Relaxed structures from a DFT study of gaseous ZnMe2(NMe3); name: dimethyl(trimethylamine)zinc

They can include metastable forms and fragments. An ion may have rearranged or come apart. Learned potentials proposed many of the starting structures.

The neutral form of ZnMe2(NMe3) (5 C, 15 H, 1 N and 1 Zn atoms, singlet), relaxed in ωB97X-D3(BJ):
22
pbc="F F F"
Zn 0.63 -1.333 -0.202
C 1.915 -0.952 -1.652
H 2.559 -0.085 -1.417
H 2.586 -1.803 -1.85
H 1.402 -0.718 -2.602
C -0.266 -2.406 1.192
H 0.184 -3.407 1.303
H -1.336 -2.558 0.967
H -0.216 -1.921 2.185
C 0.458 1.363 1.073
N -0.388 0.717 0.069
C -0.378 1.473 -1.184
C -1.754 0.555 0.569
H 1.488 1.439 0.692
H 0.467 0.757 1.991
H 0.098 2.381 1.323
H -0.971 0.94 -1.941
H -0.802 2.488 -1.05
H 0.652 1.56 -1.555
H -2.357 0.015 -0.176
H -2.232 1.533 0.771
H -1.741 -0.037 1.493

The cation of ZnMe2(NMe3) (5 C, 15 H, 1 N and 1 Zn atoms, charge +1, doublet), relaxed in ωB97X-D3(BJ):
22
pbc="F F F"
Zn 0.676 -0.572 -0.552
C 1.948 -1.131 -1.924
H 2.938 -1.28 -1.468
H 1.609 -2.073 -2.379
H 2.007 -0.345 -2.693
C 0.656 -2.359 0.812
H 1.501 -2.967 0.478
H -0.344 -2.733 0.561
H 0.772 -1.84 1.771
C 0.083 1.462 1.371
N -0.582 0.796 0.223
C -0.858 1.793 -0.846
C -1.853 0.172 0.667
H 1.027 1.92 1.041
H 0.292 0.726 2.16
H -0.568 2.25 1.784
H -1.344 1.298 -1.699
H -1.523 2.584 -0.464
H 0.084 2.249 -1.181
H -2.332 -0.34 -0.179
H -2.54 0.943 1.052
H -1.651 -0.554 1.466

The neutral form of ZnMe(NMe3) (4 C, 12 H, 1 N and 1 Zn atoms, doublet), relaxed in ωB97X-D3(BJ):
18
pbc="F F F"
Zn 0.127 -1.509 1.244
C 1.229 -2.482 -0.137
H 0.797 -2.391 -1.15
H 2.254 -2.073 -0.17
H 1.307 -3.555 0.099
C 0.913 1 -0.319
N -0.342 0.506 0.25
C -1.311 0.203 -0.804
C -0.896 1.464 1.209
H 1.32 0.253 -1.015
H 1.646 1.159 0.486
H 0.767 1.956 -0.859
H -0.885 -0.543 -1.491
H -2.225 -0.216 -0.356
H -1.583 1.108 -1.382
H -0.17 1.642 2.015
H -1.81 1.05 1.658
H -1.136 2.43 0.722

The cation of ZnMe(NMe3) (4 C, 12 H, 1 N and 1 Zn atoms, charge +1, singlet), relaxed in ωB97X-D3(BJ):
18
pbc="F F F"
Zn 0.567 -1.196 0.041
C 1.387 -2.923 0.099
H 2.472 -2.829 -0.062
H 1.211 -3.389 1.08
H 0.963 -3.567 -0.685
C 0.719 1.58 -0.502
N -0.278 0.585 -0.02
C -1.44 0.542 -0.95
C -0.739 0.953 1.347
H 1.062 1.307 -1.51
H 1.578 1.609 0.183
H 0.259 2.581 -0.54
H -1.099 0.267 -1.959
H -2.174 -0.196 -0.597
H -1.921 1.532 -0.994
H 0.118 0.981 2.035
H -1.473 0.216 1.705
H -1.213 1.947 1.327

The anion of ZnMe(NMe3) (4 C, 12 H, 1 N and 1 Zn atoms, charge -1, singlet), relaxed in ωB97X-D3(BJ):
18
pbc="F F F"
Zn -0.531 -0.612 -3.02
C -2.033 -1.406 -1.695
H -1.615 -1.941 -0.818
H -2.713 -0.614 -1.314
H -2.654 -2.131 -2.263
C 1.78 1.416 0.8
N 0.71 0.517 1.202
C 0.988 -0.844 0.755
C -0.571 0.977 0.677
H 2.735 1.079 1.236
H 1.574 2.433 1.173
H 1.902 1.469 -0.303
H 1.934 -1.193 1.202
H 0.179 -1.515 1.082
H 1.066 -0.924 -0.349
H -0.793 1.981 1.074
H -1.372 0.29 0.991
H -0.588 1.019 -0.431
